Relaxed point defects in BiGaO4 (P2/c)

Each is one defect in a periodic cell, named by the atoms that it adds and removes. Nearby atoms may have rearranged, and its site needn't be the most stable one. Unless it was free, the lattice is the bulk crystal's, which may come from another functional.

One O vacancy (Bi16Ga16O63, charge +2), loosely relaxed in r2SCAN:
95
Lattice="9.3983 -5.6742 0.2072 -9.3983 -5.6742 -0.2072 -0.0472 -5.6742 -10.3161" pbc="T T T"
O -1.373 -14.706 -10.059
O -5.886 -11.97 -9.968
O -1.392 -9.082 -10.021
O -1.243 -6.377 -9.957
O -1.194 -11.963 -9.878
O 3.351 -9.035 -9.929
O 3.188 -14.785 -9.785
O 3.563 -11.907 -9.812
Bi -0.225 -16.127 -9.14
Ga -2.372 -13.267 -9.06
Bi -4.748 -10.309 -9.123
Ga -2.431 -7.667 -9.089
Ga 2.399 -13.122 -9.045
Bi -0.043 -10.294 -9.031
Ga 2.314 -7.617 -8.991
Bi 4.69 -10.247 -8.934
O -3.596 -11.966 -8.263
O 1.09 -12.017 -8.182
O 1.099 -6.233 -8.199
O 5.773 -11.984 -8.103
O -3.492 -9.022 -8.097
O 1.256 -9.018 -8.017
O 6.013 -9.025 -7.918
O -6.192 -8.02 -7.575
O -1.177 -13.741 -7.5
O -1.334 -7.984 -7.474
O -5.908 -10.728 -7.386
O 3.366 -7.985 -7.356
O -1.178 -10.739 -7.296
O -1.2 -5.09 -7.321
O 3.51 -10.737 -7.23
Bi -4.756 -6.732 -6.577
Ga -2.38 -9.399 -6.506
Bi -0.024 -12.382 -6.411
Ga -6.93 -9.432 -6.418
Ga 2.335 -9.401 -6.392
Bi -0.017 -6.758 -6.442
Ga 7.033 -9.407 -6.288
Bi 4.662 -6.736 -6.332
O -3.597 -10.713 -5.721
O -8.102 -8.005 -5.669
O 1.09 -4.991 -5.671
O 1.114 -10.706 -5.595
O -3.416 -7.956 -5.58
O 5.792 -10.718 -5.527
O 1.307 -7.97 -5.435
O 6.033 -7.949 -5.385
O -5.948 -8.993 -4.9
O -1.325 -9.012 -4.887
O 3.391 -9.017 -4.76
O -5.879 -6.282 -4.841
O -1.154 -11.957 -4.692
O 8.083 -9.042 -4.674
O -1.156 -6.273 -4.737
O 3.537 -6.27 -4.598
Bi -4.663 -10.308 -3.956
Ga -7.058 -7.597 -4.009
Bi -0.018 -10.248 -3.859
Ga -2.369 -7.589 -3.938
Bi -0.016 -4.618 -3.867
Bi 4.683 -10.305 -3.771
Ga 2.356 -7.615 -3.785
Ga 7.039 -7.639 -3.732
O -3.575 -6.29 -3.13
O 1.141 -11.947 -3.048
O -3.401 -9.012 -2.982
O 1.137 -6.286 -3.023
O 5.868 -6.298 -2.933
O 1.29 -3.353 -2.866
O 1.297 -9.019 -2.832
O 5.975 -9.035 -2.775
O -6.035 -7.96 -2.369
O -1.3 -7.981 -2.31
O -1.338 -2.338 -2.302
O -5.844 -5.038 -2.222
O -1.132 -10.729 -2.131
O 3.355 -7.948 -2.114
O -1.146 -5.065 -2.138
O 3.583 -5.046 -2.039
Ga -2.366 -9.393 -1.383
Bi -4.704 -6.731 -1.388
Ga -2.373 -3.761 -1.354
Bi 0.008 -1.119 -1.363
Bi -0.002 -6.736 -1.286
Ga 2.342 -9.407 -1.203
Bi 4.743 -6.716 -1.208
Ga 2.355 -3.745 -1.242
O -3.576 -5.063 -0.542
O 1.12 -10.767 -0.447
O -3.391 -7.986 -0.381
O 1.161 -5.077 -0.434
O -3.46 -2.368 -0.382
O 5.868 -5.045 -0.35
O 1.276 -2.337 -0.278
O 1.258 -8.017 -0.18

One O vacancy (Bi16Ga16O63, charge +1, atomic moments summing to 0.9 μB), loosely relaxed in r2SCAN:
95
Lattice="9.3983 -5.6742 0.2072 -9.3983 -5.6742 -0.2072 -0.0472 -5.6742 -10.3161" pbc="T T T"
O -1.408 -14.683 -10.085
O -5.885 -11.971 -9.96
O -1.379 -9.055 -10.02
O -1.204 -11.952 -9.88
O 3.347 -9.042 -9.927
O -1.185 -6.286 -9.884
O 3.192 -14.786 -9.798
O 3.559 -11.912 -9.808
Bi -0.088 -15.96 -9.066
Ga -2.377 -13.287 -9.08
Ga 2.394 -13.132 -9.052
Bi -4.742 -10.308 -9.127
Ga -2.388 -7.613 -9.089
Bi -0.045 -10.294 -9.036
Ga 2.307 -7.627 -8.98
Bi 4.689 -10.247 -8.927
O -3.59 -11.972 -8.271
O 1.08 -12.034 -8.194
O 1.132 -6.301 -8.169
O 5.766 -11.983 -8.097
O -3.484 -9.01 -8.115
O 1.267 -9.057 -8.018
O 6.006 -9.028 -7.908
O -6.197 -8.03 -7.581
O -1.194 -13.744 -7.495
O -1.334 -8.005 -7.474
O -5.895 -10.73 -7.384
O 3.38 -8.013 -7.353
O -1.18 -10.746 -7.301
O -1.22 -5.121 -7.284
O 3.503 -10.749 -7.225
Bi -4.767 -6.74 -6.577
Ga -2.381 -9.402 -6.518
Bi -0.022 -6.749 -6.467
Bi -0.031 -12.391 -6.423
Ga -6.937 -9.441 -6.425
Ga 2.327 -9.41 -6.385
Ga 7.043 -9.434 -6.283
Bi 4.668 -6.75 -6.341
O -3.599 -10.717 -5.728
O -8.106 -8.006 -5.676
O 1.101 -4.996 -5.663
O 1.106 -10.718 -5.595
O -3.419 -7.962 -5.583
O 5.786 -10.73 -5.522
O 1.296 -7.976 -5.439
O 6.037 -7.96 -5.379
O -5.953 -8.993 -4.907
O -1.336 -9.028 -4.888
O 3.389 -9.023 -4.759
O -5.883 -6.288 -4.838
O -1.165 -11.96 -4.706
O 8.08 -9.049 -4.66
O -1.145 -6.29 -4.726
O 3.539 -6.279 -4.604
Bi -4.669 -10.307 -3.963
Ga -7.074 -7.596 -4.009
Bi -0.024 -10.264 -3.854
Ga -2.37 -7.593 -3.942
Bi -0.012 -4.63 -3.872
Bi 4.69 -10.303 -3.774
Ga 2.345 -7.618 -3.795
Ga 7.051 -7.638 -3.721
O -3.577 -6.291 -3.134
O 1.112 -11.965 -3.049
O -3.409 -9.013 -2.983
O 1.136 -6.291 -3.016
O 5.859 -6.299 -2.941
O 1.295 -3.369 -2.876
O 1.294 -9.022 -2.846
O 5.981 -9.029 -2.769
O -6.045 -7.959 -2.375
O -1.308 -7.975 -2.322
O -1.33 -2.308 -2.28
O -5.842 -5.039 -2.24
O -1.156 -10.72 -2.143
O 3.354 -7.952 -2.12
O -1.143 -5.055 -2.133
O 3.579 -5.045 -2.042
Ga -2.367 -9.386 -1.371
Bi -4.72 -6.722 -1.391
Bi -0.014 -6.743 -1.283
Ga -2.36 -3.74 -1.346
Bi 0.002 -1.066 -1.304
Ga 2.336 -9.419 -1.219
Bi 4.737 -6.714 -1.209
Ga 2.346 -3.74 -1.243
O -3.578 -5.044 -0.554
O 1.147 -10.771 -0.494
O -3.423 -7.975 -0.396
O 1.158 -5.084 -0.438
O 5.854 -5.046 -0.352
O -3.44 -2.338 -0.375
O 1.279 -2.345 -0.278
O 1.26 -8.014 -0.198

One Ga vacancy (Bi16Ga15O64, charge -3), loosely relaxed in r2SCAN:
95
Lattice="9.3983 -5.6742 0.2072 -9.3983 -5.6742 -0.2072 -0.0472 -5.6742 -10.3161" pbc="T T T"
O 3.443 -14.658 -10.058
O -1.408 -14.73 -10.012
O -5.902 -11.941 -9.962
O -1.303 -9.029 -10.022
O -1.222 -11.964 -9.885
O 3.354 -9.009 -9.915
O 3.548 -11.904 -9.76
O -1.153 -6.265 -9.835
Ga -2.422 -13.273 -9.092
Bi -4.812 -10.178 -9.129
Ga -2.358 -7.602 -9.066
Bi 0.031 -15.851 -9.028
Bi -0.044 -10.325 -8.995
Bi 4.662 -10.322 -8.952
Ga 2.308 -7.605 -8.973
O -3.627 -11.938 -8.32
O 1.07 -11.907 -8.189
O 1.121 -6.266 -8.194
O 5.839 -11.965 -8.066
O -3.373 -9.058 -8.144
O 1.263 -9.01 -8.033
O 1.176 -14.659 -7.889
O 5.921 -9.027 -7.927
O -5.943 -8.085 -7.526
O -1.421 -13.624 -7.435
O -5.884 -10.738 -7.387
O -1.319 -7.967 -7.434
O -1.206 -10.714 -7.257
O 3.347 -7.957 -7.332
O -1.177 -5.037 -7.314
O 3.557 -10.7 -7.17
Ga -7.067 -9.366 -6.611
Bi -4.76 -6.77 -6.583
Bi 0.021 -12.443 -6.52
Ga -2.376 -9.394 -6.483
Bi -0.02 -6.678 -6.473
Ga 2.316 -9.404 -6.421
Bi 4.69 -6.719 -6.371
Ga 7.005 -9.419 -6.311
O -3.587 -10.732 -5.692
O 1.131 -10.731 -5.617
O -8.104 -7.971 -5.613
O 1.128 -5.045 -5.577
O 5.816 -10.752 -5.51
O -3.39 -7.968 -5.549
O 1.269 -7.971 -5.472
O 5.959 -8.003 -5.333
O -6.025 -9.072 -4.928
O -1.325 -9.069 -4.849
O 3.363 -9.056 -4.778
O -5.855 -6.313 -4.802
O -1.129 -12.022 -4.741
O 8.061 -9.075 -4.659
O -1.152 -6.307 -4.715
O 3.54 -6.317 -4.631
Ga -7.05 -7.63 -3.995
Bi -4.726 -10.344 -3.944
Bi -0.005 -10.342 -3.895
Ga -2.365 -7.629 -3.92
Bi 4.682 -10.312 -3.787
Ga 2.318 -7.629 -3.847
Bi -0.015 -4.639 -3.847
Ga 7.033 -7.634 -3.713
O -3.58 -6.307 -3.125
O 1.127 -11.992 -3.002
O -3.407 -9.069 -2.99
O 1.123 -6.313 -3.037
O 1.293 -9.071 -2.911
O 5.796 -6.349 -2.891
O 1.303 -3.382 -2.855
O 6.005 -9.076 -2.768
O -6.002 -7.971 -2.369
O -1.343 -7.97 -2.29
O -5.861 -5.045 -2.264
O -1.291 -2.33 -2.301
O 3.373 -7.972 -2.23
O -1.147 -10.732 -2.148
O -1.151 -5.08 -2.126
O 3.534 -5.056 -2.016
Ga -2.359 -9.397 -1.356
Bi -4.714 -6.678 -1.367
Bi 0.027 -6.77 -1.258
Ga -2.339 -3.748 -1.324
Bi -0.023 -1.045 -1.261
Ga 2.335 -9.364 -1.229
Ga 2.349 -3.73 -1.21
Bi 4.644 -6.771 -1.115
O 1.15 -10.736 -0.456
O -3.557 -5.037 -0.529
O 1.106 -5.025 -0.463
O -3.415 -7.966 -0.407
O 5.869 -5.041 -0.375
O -3.311 -2.277 -0.408
O 1.212 -8.082 -0.315
O 1.319 -2.282 -0.3

One Ga vacancy (Bi16Ga15O64, charge -2, atomic moments summing to 0.8 μB), loosely relaxed in r2SCAN:
95
Lattice="9.3983 -5.6742 0.2072 -9.3983 -5.6742 -0.2072 -0.0472 -5.6742 -10.3161" pbc="T T T"
O -1.378 -14.716 -10.024
O 3.428 -14.679 -10.049
O -5.899 -11.944 -9.963
O -1.321 -9.038 -10.015
O -1.219 -11.961 -9.885
O 3.353 -9.008 -9.92
O 3.555 -11.916 -9.757
O -1.162 -6.277 -9.849
Ga -2.411 -13.276 -9.088
Bi -4.789 -10.225 -9.114
Ga -2.371 -7.605 -9.07
Bi 0.008 -15.898 -9.048
Bi -0.039 -10.319 -8.996
Bi 4.658 -10.317 -8.954
Ga 2.308 -7.61 -8.974
O -3.619 -11.949 -8.305
O 1.065 -11.915 -8.188
O 1.119 -6.267 -8.193
O 5.839 -11.962 -8.063
O -3.406 -9.043 -8.131
O 1.264 -9.008 -8.027
O 1.189 -14.677 -7.897
O 5.939 -9.036 -7.934
O -5.945 -8.097 -7.538
O -1.388 -13.64 -7.443
O -5.89 -10.744 -7.386
O -1.329 -7.967 -7.438
O -1.215 -10.707 -7.264
O 3.355 -7.962 -7.336
O -1.161 -5.035 -7.315
O 3.553 -10.705 -7.174
Ga -7.055 -9.382 -6.586
Bi -4.756 -6.754 -6.581
Bi 0.01 -12.417 -6.509
Ga -2.382 -9.391 -6.48
Bi -0.021 -6.697 -6.466
Ga 2.32 -9.403 -6.416
Bi 4.688 -6.729 -6.357
Ga 7.014 -9.417 -6.309
O -3.594 -10.728 -5.695
O 1.128 -10.722 -5.612
O -8.095 -7.962 -5.637
O -3.4 -7.963 -5.551
O 1.123 -5.044 -5.583
O 5.822 -10.746 -5.511
O 1.276 -7.97 -5.467
O 5.972 -8 -5.338
O -6.02 -9.063 -4.928
O -1.328 -9.056 -4.853
O 3.37 -9.048 -4.775
O -5.856 -6.309 -4.808
O -1.135 -12.012 -4.737
O 8.068 -9.067 -4.661
O -1.154 -6.3 -4.718
O 3.54 -6.31 -4.623
Ga -7.054 -7.624 -4.001
Bi -4.72 -10.332 -3.943
Bi -0.013 -10.329 -3.895
Ga -2.365 -7.62 -3.92
Bi 4.687 -10.309 -3.788
Ga 2.322 -7.625 -3.84
Bi -0.02 -4.635 -3.845
Ga 7.033 -7.632 -3.713
O -3.578 -6.301 -3.123
O 1.125 -11.985 -3.01
O -3.405 -9.056 -2.988
O 1.124 -6.31 -3.033
O 1.289 -9.064 -2.911
O 5.801 -6.34 -2.895
O 1.296 -3.373 -2.859
O 5.999 -9.068 -2.767
O -6.009 -7.971 -2.374
O -1.333 -7.966 -2.29
O -5.856 -5.046 -2.259
O -1.303 -2.328 -2.297
O 3.364 -7.966 -2.206
O -1.141 -10.73 -2.145
O -1.156 -5.076 -2.124
O 3.536 -5.048 -2.02
Ga -2.354 -9.393 -1.36
Bi -4.713 -6.698 -1.376
Ga 2.324 -9.384 -1.252
Bi 0.025 -6.758 -1.258
Ga -2.346 -3.746 -1.326
Bi -0.023 -1.056 -1.275
Ga 2.343 -3.728 -1.216
Bi 4.653 -6.745 -1.123
O 1.156 -10.745 -0.457
O -3.57 -5.037 -0.528
O 1.112 -5.031 -0.46
O -3.405 -7.967 -0.403
O 5.878 -5.035 -0.369
O -3.342 -2.293 -0.401
O 1.217 -8.095 -0.299
O 1.31 -2.288 -0.296

One Bi vacancy (Bi15Ga16O64, charge -5), loosely relaxed in r2SCAN:
95
Lattice="9.3983 -5.6742 0.2072 -9.3983 -5.6742 -0.2072 -0.0472 -5.6742 -10.3161" pbc="T T T"
O -1.211 -14.391 -10.291
O -5.849 -11.997 -9.989
O -1.386 -9.033 -10.025
O 3.302 -14.763 -9.869
O 3.33 -9.078 -9.914
O 3.521 -12.008 -9.751
O -1.242 -11.861 -9.791
O -1.351 -6.273 -9.839
Ga -2.325 -13.366 -9.115
Bi -4.742 -10.326 -9.128
Ga -2.389 -7.604 -9.076
Bi -0.041 -10.227 -9.029
Ga 2.305 -7.604 -8.98
Ga 2.242 -13.366 -8.944
Bi 4.659 -10.327 -8.93
O -3.604 -12.009 -8.307
O 1.161 -11.86 -8.265
O 1.272 -6.273 -8.213
O 5.766 -11.997 -8.068
O -3.415 -9.079 -8.143
O 6.014 -9.089 -7.982
O 1.3 -9.031 -8.03
O 1.127 -14.391 -7.769
O -1.312 -8.004 -7.477
O -6.019 -7.947 -7.505
O -1.506 -13.542 -7.369
O -5.836 -10.691 -7.351
O 3.436 -8.011 -7.351
O -1.107 -10.741 -7.288
O -1.233 -5.035 -7.298
O 3.541 -10.695 -7.165
Bi -0.009 -6.533 -6.676
Bi 0.115 -12.559 -6.582
Ga -7.127 -9.367 -6.595
Ga -2.311 -9.427 -6.532
Bi -4.736 -6.715 -6.509
Ga 2.282 -9.357 -6.397
Ga 7.094 -9.455 -6.298
Bi 4.706 -6.749 -6.33
O -3.554 -10.751 -5.71
O 1.152 -10.765 -5.653
O -3.386 -7.997 -5.589
O 5.802 -10.721 -5.488
O -8.087 -7.962 -5.513
O 1.247 -7.911 -5.515
O 1.166 -5.032 -5.543
O 5.956 -8.051 -5.292
O -5.99 -9.025 -4.957
O -1.35 -9.142 -4.87
O -1.109 -12.058 -4.819
O 3.332 -9.035 -4.772
O -5.861 -6.291 -4.764
O -1.113 -6.339 -4.77
O -1.302 -3.424 -4.816
O 3.539 -6.319 -4.598
Bi -4.719 -10.313 -3.974
Ga -2.34 -7.619 -4.009
Bi -0.013 -10.418 -3.924
Ga -7.096 -7.617 -3.942
Bi 4.682 -10.242 -3.767
Ga 2.231 -7.632 -3.845
Bi -0.024 -4.745 -3.815
Ga 7.131 -7.631 -3.687
O -3.573 -6.292 -3.185
O 1.077 -12.012 -2.971
O -3.448 -9.025 -2.992
O 1.264 -9.098 -2.924
O 1.073 -6.384 -2.922
O 5.824 -6.319 -2.935
O 1.313 -3.466 -2.871
O 6.029 -9.035 -2.761
O -6.05 -7.995 -2.361
O -1.348 -7.963 -2.438
O -5.84 -5.047 -2.255
O -1.204 -10.705 -2.199
O 3.407 -8.052 -2.243
O -1.283 -2.237 -2.225
O -1.189 -5.092 -2.088
O 3.517 -5.076 -2.032
Ga -2.31 -9.366 -1.355
Bi -4.699 -6.715 -1.44
Ga -2.318 -3.685 -1.344
Ga 2.267 -9.455 -1.236
Bi -0.153 -6.887 -1.16
Bi 4.657 -6.749 -1.204
Ga 2.274 -3.751 -1.209
Bi -0.029 -0.857 -1.066
O -3.578 -5.022 -0.577
O 1.069 -5.067 -0.455
O 1.194 -10.707 -0.444
O -3.416 -7.946 -0.445
O 1.472 -7.866 -0.375
O 5.801 -5.017 -0.39
O -3.47 -2.336 -0.392
O 1.275 -2.328 -0.264

One Bi vacancy (Bi15Ga16O64, charge -4, atomic moments summing to 0.8 μB), loosely relaxed in r2SCAN:
95
Lattice="9.3983 -5.6742 0.2072 -9.3983 -5.6742 -0.2072 -0.0472 -5.6742 -10.3161" pbc="T T T"
O -1.206 -14.4 -10.285
O -5.876 -11.986 -10.013
O -1.377 -9.024 -10.023
O 3.306 -14.763 -9.876
O 3.336 -9.086 -9.916
O -1.243 -11.867 -9.796
O -1.331 -6.263 -9.807
O 3.535 -12.014 -9.743
Ga -2.329 -13.361 -9.105
Bi -4.754 -10.332 -9.127
Ga -2.398 -7.614 -9.067
Ga 2.246 -13.361 -8.952
Bi -0.042 -10.231 -9.028
Ga 2.317 -7.617 -8.99
Bi 4.671 -10.333 -8.93
O -3.619 -12.014 -8.314
O 1.161 -11.866 -8.259
O 1.254 -6.264 -8.246
O -3.418 -9.084 -8.141
O 5.791 -11.987 -8.044
O 6.011 -9.09 -7.976
O 1.293 -9.024 -8.033
O 1.122 -14.4 -7.775
O -6.03 -7.952 -7.513
O -1.319 -7.998 -7.466
O -1.52 -13.528 -7.354
O -5.852 -10.703 -7.358
O 3.42 -8.005 -7.356
O -1.108 -10.738 -7.286
O -1.186 -4.993 -7.331
O 3.543 -10.698 -7.167
Bi 0.002 -6.558 -6.671
Bi 0.097 -12.553 -6.575
Ga -7.125 -9.372 -6.594
Ga -2.323 -9.433 -6.525
Bi -4.738 -6.719 -6.512
Ga 2.284 -9.369 -6.404
Ga 7.073 -9.443 -6.297
Bi 4.698 -6.749 -6.331
O -3.561 -10.752 -5.712
O 1.149 -10.768 -5.65
O -3.393 -8.001 -5.586
O 1.151 -5.039 -5.561
O 5.805 -10.725 -5.487
O -8.091 -7.964 -5.519
O 1.25 -7.913 -5.518
O 5.943 -8.052 -5.288
O -5.996 -9.026 -4.959
O -1.351 -9.14 -4.866
O -1.107 -12.054 -4.804
O 3.33 -9.035 -4.777
O -5.86 -6.291 -4.764
O -1.121 -6.338 -4.789
O -1.311 -3.43 -4.822
O 3.536 -6.316 -4.597
Bi -4.719 -10.31 -3.975
Ga -2.346 -7.621 -4.005
Bi -0.013 -10.413 -3.916
Ga -7.09 -7.619 -3.944
Bi 4.681 -10.236 -3.767
Ga 2.243 -7.629 -3.84
Bi -0.022 -4.739 -3.825
Ga 7.117 -7.631 -3.696
O -3.574 -6.291 -3.184
O -3.442 -9.026 -2.988
O 1.084 -12.011 -2.949
O 1.273 -9.103 -2.92
O 1.071 -6.379 -2.936
O 5.826 -6.316 -2.937
O 1.314 -3.464 -2.874
O 6.03 -9.035 -2.757
O -6.042 -8 -2.362
O -1.344 -7.965 -2.429
O -5.842 -5.05 -2.256
O -1.189 -10.713 -2.18
O 3.419 -8.05 -2.25
O -1.287 -2.24 -2.226
O -1.186 -5.093 -2.092
O 3.525 -5.078 -2.03
Ga -2.313 -9.372 -1.355
Bi -4.697 -6.718 -1.437
Ga -2.321 -3.694 -1.338
Ga 2.291 -9.439 -1.239
Bi -0.134 -6.877 -1.168
Bi 4.664 -6.749 -1.204
Ga 2.286 -3.759 -1.215
Bi -0.043 -0.886 -1.071
O -3.58 -5.024 -0.574
O 1.071 -5.062 -0.456
O 1.143 -10.66 -0.41
O -3.405 -7.951 -0.435
O 1.485 -7.852 -0.388
O 5.815 -5.03 -0.384
O -3.453 -2.329 -0.386
O 1.284 -2.321 -0.275

One interstitial Ga atom (Bi16Ga17O64, charge +3), loosely relaxed in r2SCAN:
97
Lattice="9.3983 -5.6742 0.2072 -9.3983 -5.6742 -0.2072 -0.0472 -5.6742 -10.3161" pbc="T T T"
O -1.338 -14.693 -10.01
O -5.867 -11.932 -10.004
O -1.34 -8.99 -10.046
O 3.34 -14.666 -9.938
O -1.215 -11.924 -9.922
O 3.373 -8.994 -9.895
O -1.209 -6.268 -9.862
O 3.483 -11.928 -9.762
Bi -4.744 -10.275 -9.174
Ga -2.375 -13.262 -9.078
Bi -0.059 -10.274 -9.053
Ga -2.424 -7.586 -9.095
Bi -0.053 -15.947 -9.001
Ga 2.302 -13.267 -8.983
Ga 2.304 -7.543 -8.985
Bi 4.661 -10.276 -8.915
O -3.587 -11.941 -8.309
O 1.117 -11.928 -8.205
O -3.459 -9.019 -8.164
O 1.076 -6.256 -8.171
O 1.23 -8.991 -8.071
O 1.264 -14.667 -8.028
O 5.813 -11.924 -8.04
O 5.941 -8.991 -7.92
O -1.396 -7.989 -7.467
O -6.082 -7.885 -7.498
O -1.315 -13.648 -7.448
O -5.847 -10.684 -7.425
O 3.323 -7.924 -7.37
O -1.171 -10.737 -7.323
O -1.207 -5.027 -7.25
O 3.575 -10.662 -7.143
Ga -7.024 -9.367 -6.65
Ga -2.414 -9.441 -6.555
Bi 0.012 -12.394 -6.475
Ga 2.24 -9.372 -6.488
Bi -4.716 -6.684 -6.524
Bi -0.106 -6.744 -6.486
Bi 4.669 -6.711 -6.377
Ga 6.982 -9.333 -6.347
O -3.584 -10.743 -5.706
O 1.175 -5.102 -5.711
O 1.135 -10.732 -5.618
O -8.208 -8.081 -5.565
O -3.465 -8.017 -5.554
O 1.187 -7.969 -5.47
O 5.796 -10.649 -5.298
O 6.026 -7.946 -5.344
O -6.117 -9.083 -4.907
O -1.342 -9.117 -4.918
O 3.343 -8.867 -4.944
O -5.918 -6.247 -4.811
O -1.37 -3.597 -4.764
O -1.121 -12.017 -4.733
O -1.184 -6.354 -4.65
O 3.517 -6.268 -4.646
Bi -4.729 -10.322 -3.979
Ga -7.035 -7.567 -3.982
Bi -0.021 -10.323 -3.878
Ga -2.372 -7.835 -3.927
Ga 2.283 -7.562 -3.88
Ga -2.383 -5.051 -3.932
Bi 0.388 -4.475 -3.933
Bi 4.246 -10.136 -3.707
Ga 7.024 -7.552 -3.722
O -3.558 -6.367 -3.206
O 1.129 -11.949 -3.004
O 1.385 -9.097 -2.96
O 1.169 -6.253 -3.039
O 6.012 -9.272 -2.884
O -3.402 -9.122 -2.941
O 5.769 -6.345 -2.919
O 1.312 -3.205 -2.714
O -5.934 -7.973 -2.392
O 3.459 -8.084 -2.297
O -1.27 -8.027 -2.308
O -1.157 -4.978 -2.349
O -1.375 -2.276 -2.31
O -1.168 -10.749 -2.153
O -5.927 -5.105 -2.142
O 3.515 -5.059 -2.034
Bi -4.644 -6.747 -1.377
Ga -2.334 -9.445 -1.305
Bi -0.036 -6.683 -1.327
Ga -2.336 -3.658 -1.303
Bi -0.021 -1.041 -1.271
Ga 2.273 -9.369 -1.203
Bi 4.637 -6.718 -1.176
Ga 2.411 -3.698 -1.163
O -3.544 -5.028 -0.609
O 1.072 -4.986 -0.508
O 1.093 -10.684 -0.435
O -3.348 -7.988 -0.398
O 1.332 -7.886 -0.359
O -3.433 -2.296 -0.411
O 5.821 -5.063 -0.329
O 1.33 -2.25 -0.283

One interstitial Bi atom (Bi17Ga16O64, charge +5), loosely relaxed in r2SCAN:
97
Lattice="9.3983 -5.6742 0.2072 -9.3983 -5.6742 -0.2072 -0.0472 -5.6742 -10.3161" pbc="T T T"
O -1.324 -14.694 -10.006
O -5.877 -11.923 -9.967
O -1.321 -8.961 -10.027
O 3.342 -14.656 -9.916
O -1.199 -11.917 -9.932
O 3.407 -8.974 -9.897
O -1.215 -6.266 -9.847
O 3.479 -11.913 -9.747
Bi -4.726 -10.27 -9.175
Ga -2.349 -13.245 -9.089
Bi -0.054 -10.277 -9.054
Ga -2.432 -7.573 -9.073
Bi -0.056 -15.943 -8.987
Ga 2.309 -13.251 -8.98
Ga 2.311 -7.55 -8.977
Bi 4.674 -10.275 -8.899
O -3.566 -11.941 -8.313
O 1.141 -11.913 -8.206
O -3.46 -9.02 -8.155
O 1.098 -6.249 -8.196
O 1.209 -8.972 -8.056
O 1.276 -14.654 -8.041
O 5.819 -11.916 -8.02
O 5.939 -8.96 -7.925
O -1.268 -13.656 -7.481
O -6.076 -7.873 -7.473
O -5.794 -10.683 -7.415
O -1.44 -8.002 -7.442
O 3.321 -7.925 -7.371
O -1.16 -10.756 -7.331
O -1.198 -5.051 -7.242
O 3.578 -10.67 -7.136
Ga -6.984 -9.38 -6.721
Ga -2.433 -9.494 -6.571
Bi -0.072 -6.803 -6.552
Bi 0.034 -12.392 -6.492
Ga 2.241 -9.387 -6.502
Bi -4.7 -6.682 -6.513
Ga 7.018 -9.305 -6.408
Bi 4.703 -6.749 -6.387
O 1.197 -5.147 -5.826
O -3.57 -10.794 -5.678
O 1.18 -10.759 -5.604
O -8.175 -8.076 -5.553
O -3.559 -8.113 -5.514
O 1.175 -8.004 -5.459
O 5.777 -10.615 -5.374
O 6.112 -7.945 -5.336
O 3.414 -8.794 -5.027
O -1.337 -9.218 -4.946
O -6.305 -9.217 -4.806
O -5.87 -6.228 -4.752
O -1.208 -3.584 -4.792
O -1.064 -12.032 -4.729
O -1.191 -6.576 -4.7
O 3.515 -6.267 -4.676
Bi 0.696 -4.343 -4.054
Bi -4.741 -10.352 -3.972
Bi 0.007 -10.351 -3.874
Ga -2.369 -8.028 -3.925
Ga -7.007 -7.507 -3.926
Ga 2.273 -7.512 -3.914
Bi -2.362 -5.094 -3.92
Ga 7.032 -7.444 -3.715
Bi 3.989 -10.022 -3.59
O -3.547 -6.57 -3.152
O 1.134 -6.228 -3.097
O 1.148 -11.939 -2.961
O 1.563 -9.212 -3.036
O -3.4 -9.215 -2.9
O 5.729 -6.358 -2.908
O 5.879 -9.258 -2.846
O 1.246 -3.117 -2.605
O -5.908 -8.006 -2.386
O -1.181 -8.111 -2.333
O 3.446 -8.079 -2.295
O -1.114 -4.941 -2.256
O -1.448 -2.269 -2.301
O -1.167 -10.794 -2.17
O -5.931 -5.147 -2.028
O 3.483 -5.087 -2.035
Ga -2.302 -9.495 -1.276
Bi -4.661 -6.8 -1.296
Bi -0.034 -6.683 -1.333
Bi -0.039 -1.072 -1.252
Ga -2.353 -3.629 -1.228
Ga 2.253 -9.381 -1.13
Bi 4.63 -6.719 -1.147
Ga 2.423 -3.716 -1.134
O -3.536 -5.05 -0.604
O 1.087 -4.998 -0.502
O 1.059 -10.682 -0.433
O -3.296 -8.002 -0.405
O 1.345 -7.873 -0.377
O -3.466 -2.307 -0.363
O 5.823 -5.083 -0.309
O 1.345 -2.249 -0.268
